Relaxed structures from a DFT study of a Si vacancy near the interface of SiO2 on Si(001) under 1.5% biaxial compression

They can include metastable forms and reference structures, such as a clean host or a free molecule. Learned potentials proposed many of the starting structures, and made any amorphous part.

A periodic cell (H6O69Si132, charge -4), relaxed in r2SCAN:
207
Lattice="10.7253 0 0 0 10.7253 0 0.5164 0.1638 30.357" pbc="T T T"
O 2.781 8.064 0.07
O 8.202 2.66 0.182
Si 4.353 4.016 0.642
Si 1.644 6.998 0.618
Si 3.886 9.161 0.628
Si 1.312 1.318 0.76
Si 7.157 1.534 0.794
Si 9.301 3.701 0.844
Si 7.356 7.257 0.814
Si 9.008 8.954 0.795
Si 2.77 5.3 1.828
Si 2.813 0.021 1.98
Si 8.224 5.413 1.991
Si 0.101 8.078 1.994
Si 5.486 8.079 1.959
Si 5.609 2.721 2.073
Si 8.175 10.668 2.13
Si 10.749 2.55 2.213
Si 4.179 1.359 3.348
Si 1.479 4.001 3.329
Si 4.137 6.642 3.264
Si 6.91 4.074 3.429
Si 9.579 6.682 3.409
Si 1.461 9.403 3.374
Si 6.742 9.395 3.446
Si 9.467 1.228 3.578
Si 2.827 2.685 4.702
Si 5.452 5.344 4.738
Si 2.814 7.994 4.664
Si 8.159 8.021 4.714
Si 8.155 2.676 4.815
Si 0.165 5.325 4.769
Si 5.448 10.74 4.807
Si 0.149 10.651 4.858
Si 1.505 1.345 6.116
Si 4.144 3.991 6.147
Si 1.5 6.686 6.127
Si 6.813 6.681 6.096
Si 4.112 9.333 6.109
Si 6.811 1.338 6.183
Si 9.538 3.988 6.151
Si 9.485 9.313 6.171
Si 0.16 2.651 7.502
Si 5.471 2.66 7.543
Si 2.813 5.34 7.522
Si 8.147 5.325 7.46
Si 5.476 8.01 7.471
Si 10.847 7.982 7.517
Si 2.8 10.698 7.478
Si 8.162 10.692 7.529
Si 4.145 1.274 8.883
Si 9.543 1.317 8.876
Si 1.467 3.988 8.898
Si 6.85 3.997 8.886
Si 9.471 6.636 8.858
Si 4.151 6.699 8.892
Si 6.811 9.316 8.874
Si 1.456 9.378 8.859
Si 2.826 2.632 10.246
Si 5.505 5.342 10.249
Si 10.769 5.29 10.246
Si 2.798 8.076 10.25
Si 8.221 2.66 10.254
Si 8.148 7.969 10.254
Si 5.458 10.618 10.259
Si 10.852 10.688 10.275
Si 6.872 1.241 11.52
Si 1.369 6.723 11.505
Si 1.501 1.297 11.643
Si 4.18 3.978 11.598
Si 9.483 9.321 11.617
Si 9.489 3.989 11.75
Si 6.83 6.644 11.687
Si 4.139 9.333 11.751
Si 2.742 5.409 12.782
Si 5.617 2.602 12.874
Si 10.945 2.653 13.038
Si 10.788 7.978 13.002
Si 8.114 10.618 12.976
Si 5.445 7.891 13.108
Si 2.841 10.772 13.121
Si 8.064 5.28 13.16
Si 9.539 1.219 14.263
Si 1.665 4.058 14.304
Si 4.245 1.533 14.401
Si 4.105 6.386 14.383
Si 1.47 9.273 14.357
Si 6.76 9.326 14.444
Si 6.642 3.917 14.522
Si 9.435 6.697 14.473
Si 4.05 3.882 15.163
Si 8.272 2.608 15.632
Si 10.951 5.347 15.642
Si 2.871 7.928 15.667
Si 10.882 10.651 15.699
Si 5.477 10.796 15.795
Si 8.093 8.042 15.911
O 1.235 1.02 16.354
Si 9.978 3.652 16.869
Si 3.993 9.444 17.037
Si 7.158 1.164 17.072
Si 1.717 6.466 17.056
Si 9.284 9.636 17.131
Si 3.496 3.994 17.415
Si 6.663 6.894 17.44
Si 0.964 2.173 17.466
O 2.76 5.409 17.749
H 2.972 10.306 17.703
O 8.22 10.778 17.657
O 2.416 2.819 17.865
H 9.509 4.074 18.204
O 1.031 7.204 18.342
O 6.61 1.998 18.38
O 4.803 3.935 18.387
O 9.797 8.939 18.542
Si 5.371 8.404 18.585
O 11.035 1.353 18.74
Si 6.146 3.375 19.076
O 7.376 4.416 19.209
O 9.423 6.318 19.176
Si 10.433 7.581 19.154
Si 7.804 6.014 19.31
O 5.849 9.731 19.515
O 4.653 7.447 19.773
Si 10.695 1.275 20.295
O 5.717 3.038 20.603
O 9.109 1.195 20.691
O 10.9 7.967 20.673
O 0.645 10.64 20.888
O 0.547 2.608 20.981
O 7.628 6.294 20.959
Si 5.491 10.271 20.98
O 4.441 0.776 21.061
O 3.14 3.012 21.288
Si 4.471 7.553 21.362
Si 4.581 2.332 21.477
Si 10.736 9.305 21.547
O 6.839 10.829 21.675
Si 8.418 0.267 21.83
O 1.426 4.939 21.759
O 2.944 7.176 21.757
O 4.832 9.062 21.846
O 9.145 9.546 21.791
Si 1.663 3.326 21.868
O 5.398 6.54 22.221
Si 6.924 6.035 22.374
Si 2.233 6.03 22.629
O 6.931 4.473 22.853
O 5.083 2.514 23.018
O 0.741 9.121 22.974
O 8.665 0.904 23.301
O 1.448 2.758 23.368
O 3.358 5.176 23.424
O 7.602 6.874 23.6
Si 6.122 3.459 23.823
O 1.293 6.684 23.763
H 1.93 3.147 24.104
Si 0.639 8.091 24.201
O 9.838 7.797 24.568
Si 7.991 1.156 24.738
O 7.114 2.511 24.672
O 5.302 4.343 24.909
Si 3.855 5.045 24.942
Si 8.441 7.125 24.953
O 7.063 10.614 25.182
O 1.379 8.727 25.464
O 2.735 4.088 25.627
O 3.946 6.489 25.638
O 8.66 5.718 25.74
O 9.195 1.37 25.791
O 7.745 8.172 25.975
O 5.263 8.763 26.056
Si 6.745 9.414 26.232
H 2.855 10.578 26.315
O 0.735 2.625 26.471
Si 2.085 9.408 26.747
Si 4.398 7.572 26.755
Si 9.964 2.188 26.946
Si 2.012 3.489 26.945
O 9.152 3.556 27.242
Si 8.832 5.144 27.25
O 3.084 8.278 27.367
O 3.061 2.514 27.68
O 5.173 4.106 27.706
O 6.877 10.013 27.729
O 0.964 9.854 27.806
O 1.626 4.719 27.899
O 5.244 6.772 27.878
O 5.351 1.4 27.996
O 7.458 5.364 28.049
O 10.045 5.957 27.966
O 10.094 1.201 28.214
Si 4.524 2.745 28.331
Si 5.896 5.388 28.423
Si 6.089 0.2 28.823
Si 0.567 5.452 28.89
Si 10.827 10.652 28.923
O 1.347 6.651 29.615
O 9.768 9.627 29.57
O 5.013 10.011 29.6
H 7.568 7.159 29.742
O 7.121 0.896 29.826
O 4.432 2.999 29.913
O 10.726 4.366 29.92
O 5.683 5.261 30.018
O 1.048 0.431 30.109
H 2.343 2.528 30.227

A periodic cell (H6O69Si132, charge -3, net moment 1 μB), relaxed in r2SCAN:
207
Lattice="10.7253 0 0 0 10.7253 0 0.5164 0.1638 30.357" pbc="T T T"
O 2.791 8.066 0.096
O 8.209 2.667 0.194
Si 4.369 4.021 0.633
Si 1.649 6.994 0.61
Si 3.897 9.172 0.627
Si 1.31 1.306 0.74
Si 7.167 1.532 0.786
Si 9.318 3.714 0.827
Si 7.361 7.259 0.795
Si 9.019 8.955 0.787
Si 2.786 5.306 1.828
Si 2.825 0.037 1.974
Si 8.239 5.427 1.98
Si 0.116 8.085 1.989
Si 5.503 8.085 1.956
Si 5.625 2.725 2.072
Si 8.195 10.676 2.125
Si 0.043 2.564 2.197
Si 4.194 1.365 3.349
Si 1.49 4.013 3.329
Si 4.16 6.646 3.264
Si 6.923 4.093 3.422
Si 9.596 6.689 3.403
Si 1.473 9.421 3.367
Si 6.754 9.41 3.439
Si 9.492 1.24 3.565
Si 2.844 2.699 4.701
Si 5.486 5.372 4.734
Si 2.835 8.014 4.656
Si 8.18 8.038 4.706
Si 5.468 0.032 4.8
Si 8.182 2.694 4.803
Si 0.185 5.339 4.762
Si 0.174 10.674 4.851
Si 1.524 1.363 6.118
Si 4.169 4.018 6.122
Si 9.56 4.008 6.145
Si 1.522 6.703 6.109
Si 6.844 6.707 6.1
Si 4.134 9.353 6.103
Si 6.832 1.361 6.165
Si 9.509 9.336 6.152
Si 0.18 2.674 7.504
Si 5.495 2.69 7.521
Si 2.842 5.363 7.501
Si 8.184 5.353 7.468
Si 0.149 8.007 7.495
Si 5.505 8.039 7.477
Si 2.826 10.719 7.478
Si 8.188 10.719 7.506
Si 1.476 9.393 8.848
Si 4.172 1.313 8.868
Si 9.558 1.333 8.869
Si 1.503 4.016 8.885
Si 6.864 4.024 8.874
Si 4.179 6.708 8.883
Si 9.524 6.668 8.859
Si 6.841 9.366 8.869
Si 2.85 2.66 10.241
Si 8.229 2.684 10.236
Si 10.854 5.342 10.244
Si 8.188 8.011 10.23
Si 2.827 8.088 10.228
Si 5.503 10.697 10.246
Si 5.528 5.361 10.253
Si 10.87 10.702 10.259
Si 1.516 1.309 11.618
Si 6.885 1.313 11.565
Si 4.195 3.998 11.611
Si 1.457 6.744 11.556
Si 6.866 6.696 11.648
Si 9.512 9.348 11.62
Si 9.528 4.026 11.67
Si 4.176 9.376 11.669
Si 2.853 5.444 12.875
Si 5.602 2.665 12.952
Si 10.909 2.651 12.977
Si 5.479 7.975 13.039
Si 10.827 8.006 13.008
Si 8.141 10.655 12.978
Si 8.141 5.331 13.077
Si 2.841 10.729 13.061
Si 1.558 4.085 14.229
Si 9.532 1.269 14.278
Si 4.255 1.391 14.366
Si 4.323 6.449 14.401
Si 1.511 9.28 14.376
Si 6.795 9.343 14.424
Si 6.689 4.095 14.461
Si 9.46 6.72 14.455
Si 3.549 3.421 15.238
Si 8.223 2.682 15.632
Si 10.931 5.352 15.655
Si 2.949 7.91 15.673
Si 10.901 10.684 15.71
Si 5.496 10.753 15.813
Si 8.096 8.036 15.893
O 1.214 1.051 16.43
Si 9.936 3.674 16.891
Si 1.738 6.452 17.035
Si 7.152 1.182 17.064
Si 4.002 9.441 17.076
Si 9.29 9.636 17.103
Si 6.654 6.909 17.435
Si 3.358 3.86 17.493
Si 0.859 2.161 17.567
O 8.229 10.792 17.602
O 2.753 5.354 17.705
H 2.978 10.339 17.685
O 2.257 2.803 18.137
H 9.461 4.129 18.209
O 4.768 3.84 18.294
O 1.03 7.182 18.312
O 6.624 1.982 18.396
O 9.804 8.93 18.504
Si 5.391 8.411 18.619
O 10.847 1.315 18.761
Si 6.109 3.361 19.059
Si 10.429 7.569 19.127
O 7.313 4.431 19.185
O 9.407 6.316 19.154
Si 7.783 6.021 19.304
O 5.872 9.719 19.567
O 4.661 7.431 19.776
Si 10.603 1.253 20.337
O 5.644 3.058 20.579
O 10.893 7.957 20.644
O 9.03 1.165 20.758
O 0.591 10.629 20.902
O 0.489 2.589 20.984
O 7.623 6.285 20.954
Si 5.468 10.249 21.027
O 4.434 0.766 21.066
O 3.089 2.972 21.311
Si 4.448 7.527 21.364
Si 4.546 2.323 21.48
Si 10.71 9.274 21.545
O 2.923 7.121 21.731
O 1.387 4.907 21.78
O 9.116 9.49 21.803
O 6.798 10.772 21.782
Si 8.382 0.205 21.894
Si 1.611 3.292 21.881
O 4.765 9.042 21.857
O 5.391 6.528 22.222
Si 6.917 6.023 22.369
Si 2.218 5.994 22.632
O 6.929 4.46 22.839
O 5.076 2.509 23.01
O 0.734 9.083 22.96
O 8.683 0.829 23.358
O 1.389 2.722 23.38
O 3.355 5.145 23.416
O 7.594 6.86 23.597
Si 6.123 3.447 23.812
O 1.304 6.664 23.78
H 1.893 3.097 24.109
Si 0.636 8.069 24.2
O 9.835 7.774 24.566
O 7.12 2.498 24.655
Si 7.982 1.138 24.768
O 5.308 4.33 24.905
Si 3.856 5.023 24.934
Si 8.435 7.111 24.947
O 7.034 10.614 25.214
O 1.363 8.726 25.462
O 2.742 4.061 25.622
O 3.942 6.467 25.636
O 8.653 5.706 25.739
O 9.172 1.363 25.836
O 7.74 8.161 25.97
O 5.253 8.747 26.065
Si 6.735 9.395 26.24
H 2.859 10.563 26.312
O 0.731 2.619 26.485
Si 2.081 9.398 26.739
Si 4.385 7.553 26.751
Si 2.016 3.481 26.943
Si 9.961 2.188 26.968
Si 8.833 5.146 27.25
O 9.156 3.559 27.269
O 3.068 8.258 27.363
O 3.062 2.511 27.693
O 5.185 4.098 27.713
O 6.876 9.987 27.744
O 0.971 9.854 27.81
O 1.638 4.725 27.888
O 5.23 6.764 27.884
O 5.358 1.399 28.002
O 10.049 5.965 27.962
O 7.464 5.377 28.057
O 10.106 1.209 28.244
Si 4.528 2.742 28.333
Si 5.901 5.388 28.418
Si 6.097 0.196 28.818
Si 0.577 5.458 28.871
Si 10.827 10.641 28.923
O 1.353 6.654 29.612
O 9.761 9.611 29.561
O 5.016 10.018 29.605
H 7.584 7.175 29.721
O 7.13 0.889 29.826
O 4.433 3 29.92
O 10.741 4.371 29.908
O 5.697 5.264 30.019
O 1.029 0.389 30.143
H 2.335 2.49 30.176

A periodic cell (H6O69Si132, charge -2), relaxed in r2SCAN:
207
Lattice="10.7253 0 0 0 10.7253 0 0.5164 0.1638 30.357" pbc="T T T"
O 2.765 8.032 0.128
O 8.185 2.626 0.226
Si 4.33 4.015 0.629
Si 1.62 6.955 0.62
Si 3.876 9.15 0.614
Si 1.249 1.272 0.724
Si 7.126 1.496 0.793
Si 9.293 3.686 0.831
Si 7.319 7.223 0.784
Si 8.985 8.93 0.769
Si 2.752 5.274 1.863
Si 8.19 5.394 1.989
Si 0.079 8.047 1.995
Si 5.47 8.047 1.968
Si 2.773 10.729 1.97
Si 5.573 2.691 2.075
Si 8.154 10.638 2.139
Si 10.735 2.532 2.218
Si 4.132 6.607 3.293
Si 4.145 1.322 3.361
Si 1.452 3.976 3.365
Si 6.873 4.048 3.436
Si 9.554 6.647 3.416
Si 1.431 9.383 3.377
Si 6.715 9.368 3.459
Si 9.46 1.195 3.578
Si 2.795 2.644 4.746
Si 2.788 7.973 4.684
Si 8.134 7.988 4.747
Si 8.139 2.641 4.826
Si 0.137 5.3 4.793
Si 5.448 5.324 4.768
Si 5.421 10.714 4.822
Si 0.129 10.623 4.873
Si 6.803 6.648 6.142
Si 1.472 6.662 6.141
Si 4.087 9.309 6.132
Si 1.468 1.299 6.16
Si 6.787 1.309 6.194
Si 4.123 3.97 6.157
Si 9.516 3.954 6.173
Si 9.466 9.288 6.187
Si 10.842 2.608 7.549
Si 2.781 5.311 7.535
Si 8.144 5.29 7.513
Si 5.447 7.977 7.507
Si 10.825 7.957 7.541
Si 2.772 10.655 7.525
Si 8.136 10.661 7.547
Si 5.455 2.638 7.559
Si 4.118 1.265 8.897
Si 9.491 1.272 8.929
Si 1.445 3.953 8.919
Si 6.821 3.965 8.928
Si 4.122 6.646 8.921
Si 9.484 6.604 8.904
Si 1.426 9.326 8.91
Si 6.784 9.295 8.899
Si 2.805 2.614 10.281
Si 8.15 2.61 10.315
Si 5.476 5.306 10.294
Si 10.796 5.258 10.295
Si 8.123 7.932 10.264
Si 2.766 7.994 10.292
Si 5.434 10.628 10.26
Si 10.824 10.652 10.312
Si 6.78 1.217 11.622
Si 1.42 6.615 11.632
Si 9.457 9.263 11.628
Si 1.477 1.28 11.661
Si 4.172 3.933 11.667
Si 9.466 3.952 11.738
Si 6.798 6.624 11.709
Si 4.099 9.338 11.694
Si 5.471 2.521 13.036
Si 10.9 2.626 13.043
Si 2.829 5.324 12.98
Si 10.74 7.887 13.003
Si 8.087 10.57 12.986
Si 8.076 5.261 13.143
Si 5.459 8.003 13.052
Si 2.771 10.674 13.101
Si 9.512 1.167 14.229
Si 1.377 9.223 14.312
Si 1.525 4.029 14.395
Si 4.046 6.746 14.416
Si 4.113 1.302 14.526
Si 6.818 3.766 14.493
Si 9.431 6.607 14.497
Si 6.768 9.316 14.491
O 4.918 5.927 15.553
Si 10.778 10.55 15.629
Si 8.339 2.483 15.699
Si 3.169 3.069 15.809
Si 10.975 5.412 15.784
Si 2.628 7.948 15.773
Si 8.104 7.974 15.878
Si 5.479 10.698 15.913
Si 5.14 4.385 16.037
O 1.143 0.85 16.318
Si 10.027 3.606 16.885
Si 3.932 9.362 17.089
Si 9.316 9.503 17.116
Si 7.221 1.064 17.179
Si 1.969 6.189 17.21
O 2.531 2.666 17.31
Si 0.999 2.071 17.375
O 5.589 4.17 17.595
Si 6.933 7.03 17.65
O 8.281 10.649 17.717
H 3.063 10.303 17.857
H 9.544 3.92 18.243
O 10.054 8.777 18.389
O 6.79 1.988 18.477
O 1.314 6.978 18.544
Si 5.392 8.385 18.607
O 0.533 1.398 18.788
Si 6.357 3.511 18.857
Si 10.681 7.504 19.191
O 7.602 4.433 19.337
O 9.644 6.261 19.303
Si 8.028 6.031 19.432
O 5.841 9.793 19.407
O 4.778 7.452 19.849
O 5.35 3.424 20.12
Si 10.741 1.369 20.307
O 9.134 1.246 20.591
O 11.054 8.067 20.677
O 4.505 0.982 20.761
Si 5.486 10.429 20.836
O 0.446 2.764 20.978
O 7.73 6.412 21.016
O 0.668 10.758 20.976
Si 4.529 2.542 21.18
O 3.023 3.071 21.234
Si 4.544 7.706 21.418
O 6.842 0.224 21.54
Si 10.741 9.382 21.538
O 9.123 9.566 21.605
Si 8.425 0.299 21.706
O 1.426 5.09 21.744
Si 1.589 3.465 21.849
O 3.03 7.286 21.799
O 4.781 9.279 21.751
Si 7.024 6.201 22.435
O 5.531 6.817 22.353
Si 2.277 6.137 22.626
O 5.205 2.686 22.655
O 6.976 4.634 22.87
O 0.596 9.195 23.029
O 8.694 0.836 23.218
O 1.358 2.911 23.351
O 3.389 5.228 23.386
O 7.804 6.99 23.628
Si 6.144 3.505 23.673
O 1.375 6.798 23.786
H 1.864 3.272 24.084
Si 0.697 8.181 24.26
O 7.094 2.477 24.478
Si 7.986 1.142 24.627
O 5.262 4.225 24.835
Si 3.87 5.022 24.9
O 9.988 7.798 24.856
Si 8.535 7.165 25.047
O 7.065 10.612 25.137
O 1.548 8.909 25.407
O 2.711 4.107 25.59
O 4.026 6.437 25.646
O 9.162 1.405 25.709
O 8.628 5.718 25.79
O 7.773 8.2 26.032
O 5.275 8.756 26.039
Si 6.748 9.431 26.204
O 0.721 2.609 26.437
H 2.957 10.632 26.57
Si 4.433 7.551 26.74
Si 2.158 9.427 26.802
Si 9.946 2.162 26.886
Si 1.992 3.487 26.895
O 9.156 3.528 27.26
Si 8.817 5.111 27.276
O 3.108 8.226 27.371
O 3.038 2.523 27.653
O 5.148 4.119 27.715
O 6.852 10.046 27.703
O 0.972 9.762 27.848
O 1.602 4.703 27.876
O 5.287 6.787 27.891
O 5.318 1.416 28.028
O 10.014 5.936 28.012
O 10.074 1.131 28.131
O 7.46 5.303 28.116
Si 4.485 2.761 28.322
Si 5.891 5.386 28.43
Si 6.062 0.198 28.805
Si 0.558 5.418 28.879
Si 10.782 10.598 28.882
O 9.706 9.585 29.548
O 1.339 6.608 29.628
O 4.999 9.989 29.595
H 7.554 7.158 29.706
O 7.096 0.86 29.837
O 4.367 3.019 29.913
O 10.739 4.327 29.929
O 5.656 5.269 30.034
O 0.932 0.391 30.129
H 2.302 2.45 30.172

A periodic cell (H6O69Si132, charge -1, net moment 1 μB), relaxed in r2SCAN:
207
Lattice="10.7253 0 0 0 10.7253 0 0.5164 0.1638 30.357" pbc="T T T"
O 2.791 8.058 0.123
O 8.209 2.66 0.213
Si 4.366 4.025 0.602
Si 1.639 6.978 0.587
Si 3.903 9.171 0.61
Si 1.281 1.284 0.712
Si 7.16 1.515 0.762
Si 9.319 3.721 0.807
Si 7.342 7.242 0.767
Si 9.009 8.945 0.76
Si 2.784 5.299 1.824
Si 2.814 0.036 1.962
Si 8.223 5.425 1.977
Si 0.114 8.074 1.976
Si 5.502 8.07 1.959
Si 5.615 2.715 2.053
Si 8.193 10.668 2.118
Si 0.049 2.573 2.19
Si 4.19 1.357 3.344
Si 1.488 4.018 3.336
Si 4.16 6.625 3.269
Si 6.908 4.078 3.415
Si 9.592 6.682 3.398
Si 1.465 9.417 3.358
Si 6.751 9.405 3.437
Si 9.503 1.231 3.551
Si 2.843 2.695 4.716
Si 5.486 5.354 4.745
Si 2.829 8.007 4.661
Si 8.177 8.032 4.726
Si 5.466 0.03 4.803
Si 8.184 2.679 4.803
Si 0.184 5.342 4.77
Si 0.174 10.666 4.854
Si 1.52 1.355 6.121
Si 4.174 4.002 6.144
Si 9.558 4.003 6.143
Si 1.519 6.7 6.12
Si 6.833 6.698 6.105
Si 4.131 9.351 6.103
Si 6.834 1.35 6.172
Si 9.512 9.332 6.167
Si 0.179 2.669 7.508
Si 8.172 5.342 7.468
Si 2.848 5.365 7.515
Si 0.149 8 7.517
Si 5.503 8.041 7.485
Si 2.821 10.711 7.484
Si 8.19 10.716 7.526
Si 5.497 2.659 7.551
Si 4.175 1.265 8.9
Si 9.562 1.334 8.884
Si 1.515 4.002 8.885
Si 6.861 4.016 8.887
Si 4.178 6.723 8.9
Si 9.508 6.651 8.859
Si 1.472 9.399 8.864
Si 6.841 9.358 8.886
Si 2.853 2.634 10.245
Si 10.846 5.32 10.221
Si 8.19 8.005 10.241
Si 8.229 2.681 10.25
Si 5.529 5.37 10.253
Si 2.83 8.109 10.252
Si 5.5 10.645 10.303
Si 10.869 10.704 10.279
Si 1.402 6.771 11.506
Si 1.533 1.292 11.642
Si 6.886 1.304 11.573
Si 4.187 4.004 11.588
Si 9.501 9.352 11.63
Si 9.565 3.999 11.674
Si 6.875 6.681 11.66
Si 4.178 9.324 11.776
Si 2.739 5.411 12.78
Si 5.633 2.709 12.929
Si 10.906 2.606 13.008
Si 10.837 8.031 13.014
Si 8.109 10.633 12.994
Si 8.235 5.373 13.052
Si 5.482 7.848 13.144
Si 2.879 10.782 13.13
Si 1.5 4.109 14.239
Si 9.542 1.199 14.298
Si 4.274 1.562 14.407
Si 6.907 4.026 14.394
Si 4.155 6.246 14.414
Si 1.548 9.268 14.386
Si 9.477 6.769 14.482
Si 6.75 9.346 14.459
Si 3.592 3.721 15.23
Si 8.299 2.634 15.684
Si 10.916 5.382 15.695
Si 2.944 7.847 15.7
Si 10.933 10.651 15.744
Si 5.466 0.089 15.828
Si 8.101 8.077 15.92
O 1.246 1.067 16.379
Si 9.987 3.669 16.934
Si 3.996 9.43 17.049
Si 7.145 1.18 17.1
Si 1.715 6.464 17.106
Si 9.304 9.651 17.159
Si 6.682 6.928 17.44
Si 3.388 3.931 17.523
Si 0.922 2.146 17.559
H 2.902 10.256 17.636
O 8.234 10.805 17.628
O 2.707 5.376 17.821
O 2.348 2.775 18.067
O 4.813 3.904 18.282
H 9.499 4.096 18.255
O 1.013 7.252 18.337
O 6.603 1.984 18.413
Si 5.373 8.418 18.616
O 9.771 8.95 18.568
O 10.926 1.279 18.74
Si 6.123 3.377 19.074
O 7.355 4.419 19.159
O 9.415 6.325 19.162
Si 10.419 7.595 19.184
Si 7.802 6.004 19.314
O 5.873 9.729 19.527
O 4.655 7.437 19.76
Si 10.642 1.251 20.322
O 5.646 3.102 20.585
O 9.062 1.169 20.716
O 10.888 7.966 20.693
O 0.512 2.611 20.927
O 7.605 6.282 20.94
O 0.622 10.636 20.915
O 4.452 0.793 21.019
Si 5.479 10.271 20.995
O 3.096 2.99 21.294
Si 4.443 7.547 21.357
Si 4.55 2.341 21.475
Si 10.726 9.299 21.585
O 1.393 4.93 21.745
O 2.919 7.149 21.72
O 6.817 10.795 21.725
O 4.775 9.066 21.822
O 9.133 9.524 21.825
Si 8.397 0.239 21.872
Si 1.613 3.314 21.854
O 5.387 6.549 22.21
Si 6.905 6.027 22.368
Si 2.215 6.012 22.613
O 6.914 4.466 22.836
O 5.076 2.507 23.005
O 0.748 9.112 22.999
O 8.665 0.893 23.326
O 1.367 2.739 23.344
O 3.351 5.16 23.396
O 7.595 6.865 23.582
Si 6.112 3.454 23.816
O 1.3 6.67 23.765
H 1.868 3.103 24.081
Si 0.636 8.067 24.213
O 9.833 7.769 24.561
O 7.102 2.511 24.674
Si 7.97 1.153 24.75
O 5.291 4.341 24.9
Si 3.839 5.032 24.917
Si 8.431 7.109 24.936
O 7.036 10.611 25.179
O 1.354 8.691 25.498
O 2.725 4.062 25.598
O 3.916 6.469 25.636
O 8.639 5.699 25.729
O 9.16 1.354 25.826
O 7.734 8.156 25.959
O 5.248 8.747 26.037
Si 6.731 9.395 26.205
H 2.836 10.567 26.307
O 0.724 2.606 26.473
Si 4.385 7.558 26.735
Si 2.082 9.391 26.749
Si 2.008 3.472 26.915
Si 9.953 2.179 26.951
Si 8.827 5.138 27.233
O 9.157 3.553 27.268
O 3.088 8.272 27.382
O 3.056 2.508 27.672
O 5.182 4.096 27.707
O 6.869 9.987 27.714
O 0.984 9.841 27.843
O 1.636 4.711 27.876
O 5.239 6.767 27.866
O 5.351 1.4 28.009
O 10.041 5.961 27.952
O 7.469 5.366 28.064
O 10.099 1.2 28.236
Si 4.515 2.743 28.316
Si 5.901 5.39 28.395
Si 6.099 0.188 28.791
Si 0.574 5.452 28.841
Si 10.8 10.626 28.912
O 9.722 9.589 29.538
O 1.349 6.647 29.595
O 5.03 10.007 29.601
H 7.583 7.175 29.689
O 7.14 0.867 29.809
O 4.405 3.006 29.91
O 10.744 4.376 29.902
O 5.69 5.273 30.005
H 2.309 2.428 30.109
O 0.947 0.354 30.19
